Relaxed structures from a DFT study of these cases:
- Ti (P63/mmc)
- pseudomorphic Ti on Pd(100)

They can include metastable forms and reference structures, such as a clean host or a free molecule. Learned potentials proposed many of the starting structures, and made any amorphous part.

Whole layers (Pd9Ti, net moment 4.8 μB), relaxed in r2SCAN+rVV10 with the first 2 atoms held:
10
Lattice="2.7509 0 0 0 2.7509 0 0 0 37.6" pbc="T T F"
Pd 0 0 2
Pd 1.375 1.375 3.945
Pd 0 0 5.886
Pd 1.375 1.375 7.841
Pd 0 0 9.795
Pd 1.375 1.375 11.743
Pd 0 0 13.69
Pd 1.375 1.375 15.65
Pd 0 0 17.692
Ti 1.375 1.375 19.49

Whole layers (Pd9Ti, net moment 0.4 μB), relaxed in PBEsol with the first 2 atoms held:
10
Lattice="2.7403 0 0 0 2.7403 0 0 0 37.4549" pbc="T T F"
Pd 0 0 1.992
Pd 1.37 1.37 3.93
Pd 0 0 5.862
Pd 1.37 1.37 7.798
Pd 0 0 9.733
Pd 1.37 1.37 11.67
Pd 0 0 13.608
Pd 1.37 1.37 15.556
Pd 0 0 17.567
Ti 1.37 1.37 19.405

Whole layers (Pd9Ti, net moment 0.4 μB), relaxed in rev-vdW-DF2 with the first 2 atoms held:
10
Lattice="2.769 0 0 0 2.769 0 0 0 37.8474" pbc="T T F"
Pd 0 0 2.013
Pd 1.385 1.385 3.971
Pd 0 0 5.924
Pd 1.385 1.385 7.881
Pd 0 0 9.837
Pd 1.385 1.385 11.794
Pd 0 0 13.754
Pd 1.385 1.385 15.724
Pd 0 0 17.76
Ti 1.384 1.384 19.603

Whole layers (Pd9Ti, net moment 3.3 μB), relaxed in RPBE with the first 2 atoms held:
10
Lattice="2.8144 0 0 0 2.8144 0 0 0 38.4671" pbc="T T F"
Pd 0 0 2.046
Pd 1.407 1.407 4.036
Pd 0 0 6.019
Pd 1.407 1.407 8.012
Pd 0 0 10.003
Pd 1.407 1.407 11.993
Pd 0 0 13.986
Pd 1.407 1.407 15.988
Pd 0 0 18.077
Ti 1.407 1.407 19.886

Whole layers (Pd9Ti2, net moment 3.6 μB), relaxed in r2SCAN+rVV10 with the first 2 atoms held:
11
Lattice="2.7509 0 0 0 2.7509 0 0 0 37.6" pbc="T T F"
Pd 0 0 2
Pd 1.375 1.375 3.945
Pd 0 0 5.884
Pd 1.376 1.376 7.837
Pd 0.001 0.001 9.79
Pd 1.377 1.377 11.738
Pd 0.001 0.001 13.68
Pd 1.377 1.377 15.637
Pd 0.002 0.002 17.667
Ti 1.378 1.378 19.571
Ti 0.002 0.002 21.57

Whole layers (Pd9Ti2, net moment 0.5 μB), relaxed in PBEsol with the first 2 atoms held:
11
Lattice="2.7403 0 0 0 2.7403 0 0 0 37.4549" pbc="T T F"
Pd 0 0 1.992
Pd 1.37 1.37 3.93
Pd 0 0 5.862
Pd 1.37 1.37 7.798
Pd 0 0 9.733
Pd 1.371 1.371 11.669
Pd 0.001 0.001 13.606
Pd 1.371 1.371 15.553
Pd 0.001 0.001 17.571
Ti 1.371 1.371 19.466
Ti 0.001 0.001 21.412

Whole layers (Pd9Ti2, net moment 0.5 μB), relaxed in rev-vdW-DF2 with the first 2 atoms held:
11
Lattice="2.769 0 0 0 2.769 0 0 0 37.8474" pbc="T T F"
Pd 0 0 2.013
Pd 1.385 1.385 3.971
Pd 0 0 5.923
Pd 1.385 1.385 7.88
Pd 0 0 9.836
Pd 1.385 1.385 11.792
Pd 0.001 0.001 13.75
Pd 1.385 1.385 15.719
Pd 0.001 0.001 17.764
Ti 1.385 1.385 19.651
Ti 0.001 0.001 21.593

Whole layers (Pd9Ti2, net moment 2.5 μB), relaxed in RPBE with the first 2 atoms held:
11
Lattice="2.8144 0 0 0 2.8144 0 0 0 38.4671" pbc="T T F"
Pd 0 0 2.046
Pd 1.407 1.407 4.036
Pd 0 0 6.019
Pd 1.407 1.407 8.012
Pd 0 0 10.005
Pd 1.407 1.407 11.996
Pd 0 0 13.986
Pd 1.407 1.407 15.988
Pd 0 0 18.073
Ti 1.407 1.407 19.975
Ti 0 0 21.939

Whole layers (Pd9Ti3, net moment 0.4 μB), relaxed in PBEsol with the first 2 atoms held:
12
Lattice="2.7403 0 0 0 2.7403 0 0 0 37.4549" pbc="T T F"
Pd 0 0 1.992
Pd 1.37 1.37 3.93
Pd 0 0 5.862
Pd 1.37 1.37 7.798
Pd 0 0 9.732
Pd 1.37 1.37 11.668
Pd 0 0 13.605
Pd 1.37 1.37 15.555
Pd 0 0 17.568
Ti 1.37 1.37 19.435
Ti 0 0 21.592
Ti 1.37 1.37 23.577

Whole layers (Pd9Ti3, net moment 0.3 μB), relaxed in rev-vdW-DF2 with the first 2 atoms held:
12
Lattice="2.769 0 0 0 2.769 0 0 0 37.8474" pbc="T T F"
Pd 0 0 2.013
Pd 1.385 1.385 3.971
Pd 0 0 5.923
Pd 1.385 1.385 7.88
Pd 0 0 9.836
Pd 1.385 1.385 11.792
Pd 0 0 13.751
Pd 1.385 1.385 15.723
Pd 0 0 17.762
Ti 1.385 1.385 19.628
Ti 0 0 21.77
Ti 1.384 1.384 23.763

Whole layers (Pd9Ti3, net moment 1.3 μB), relaxed in RPBE with the first 2 atoms held:
12
Lattice="2.8144 0 0 0 2.8144 0 0 0 38.4671" pbc="T T F"
Pd 0 0 2.046
Pd 1.407 1.407 4.036
Pd 0 0 6.019
Pd 1.407 1.407 8.013
Pd 0 0 10.005
Pd 1.407 1.407 11.996
Pd 0 0 13.987
Pd 1.407 1.407 15.993
Pd 0 0 18.072
Ti 1.407 1.407 19.959
Ti 0 0 22.146
Ti 1.407 1.407 24.163

Whole layers (Pd9Ti3, net moment 4.4 μB), relaxed in r2SCAN+rVV10 with the first 2 atoms held:
12
Lattice="2.7509 0 0 0 2.7509 0 0 0 37.6" pbc="T T F"
Pd 0 0 2
Pd 1.375 1.375 3.945
Pd 0 0 5.885
Pd 1.375 1.375 7.839
Pd 2.751 2.751 9.792
Pd 1.375 1.375 11.74
Pd 2.751 2.751 13.683
Pd 1.375 1.375 15.648
Pd 2.75 2.75 17.672
Ti 1.375 1.375 19.546
Ti 2.75 2.75 21.895
Ti 1.374 1.374 23.958

Whole layers (Pd9Ti3, net moment 1.4 μB), relaxed in r2SCAN+rVV10 with the first 2 atoms held:
12
Lattice="2.7509 0 0 0 2.7509 0 0 0 37.6" pbc="T T F"
Pd 0 0 2
Pd 1.375 1.375 3.945
Pd 0 0 5.885
Pd 1.375 1.375 7.84
Pd 2.751 2.751 9.793
Pd 1.375 1.375 11.741
Pd 2.75 2.75 13.683
Pd 1.375 1.375 15.648
Pd 2.75 2.75 17.672
Ti 1.374 1.374 19.547
Ti 2.75 2.75 21.896
Ti 1.374 1.374 23.96

Whole layers (Pd9Ti, net moment 1.7 μB), relaxed in r2SCAN+rVV10 with the first 2 atoms held:
10
Lattice="2.7509 0 0 0 2.7509 0 0 0 37.6" pbc="T T F"
Pd 0 0 2
Pd 1.375 1.375 3.945
Pd 0 0 5.888
Pd 1.375 1.375 7.842
Pd 0 0 9.791
Pd 1.375 1.375 11.74
Pd 0 0 13.703
Pd 1.375 1.375 15.734
Ti 0 0 17.585
Pd 1.375 1.375 19.409

Whole layers (Pd9Ti), relaxed in PBEsol with the first 2 atoms held:
10
Lattice="2.7403 0 0 0 2.7403 0 0 0 37.4549" pbc="T T F"
Pd 0 0 1.992
Pd 1.37 1.37 3.93
Pd 0 0 5.862
Pd 1.37 1.37 7.796
Pd 0 0 9.731
Pd 1.37 1.37 11.674
Pd 0 0 13.626
Pd 1.37 1.37 15.644
Ti 0 0 17.496
Pd 1.37 1.37 19.311

Whole layers (Pd9Ti), relaxed in rev-vdW-DF2 with the first 2 atoms held:
10
Lattice="2.769 0 0 0 2.769 0 0 0 37.8474" pbc="T T F"
Pd 0 0 2.013
Pd 1.385 1.385 3.971
Pd 0 0 5.923
Pd 1.385 1.385 7.877
Pd 0 0 9.832
Pd 1.385 1.385 11.795
Pd 0 0 13.769
Pd 1.385 1.385 15.81
Ti 0 0 17.664
Pd 1.385 1.385 19.489

Whole layers (Pd9Ti, net moment 0.9 μB), relaxed in RPBE with the first 2 atoms held:
10
Lattice="2.8144 0 0 0 2.8144 0 0 0 38.4671" pbc="T T F"
Pd 0 0 2.046
Pd 1.407 1.407 4.036
Pd 0 0 6.02
Pd 1.407 1.407 8.01
Pd 0 0 10
Pd 1.407 1.407 11.996
Pd 0 0 14.003
Pd 1.407 1.407 16.084
Ti 0 0 17.948
Pd 1.407 1.407 19.788
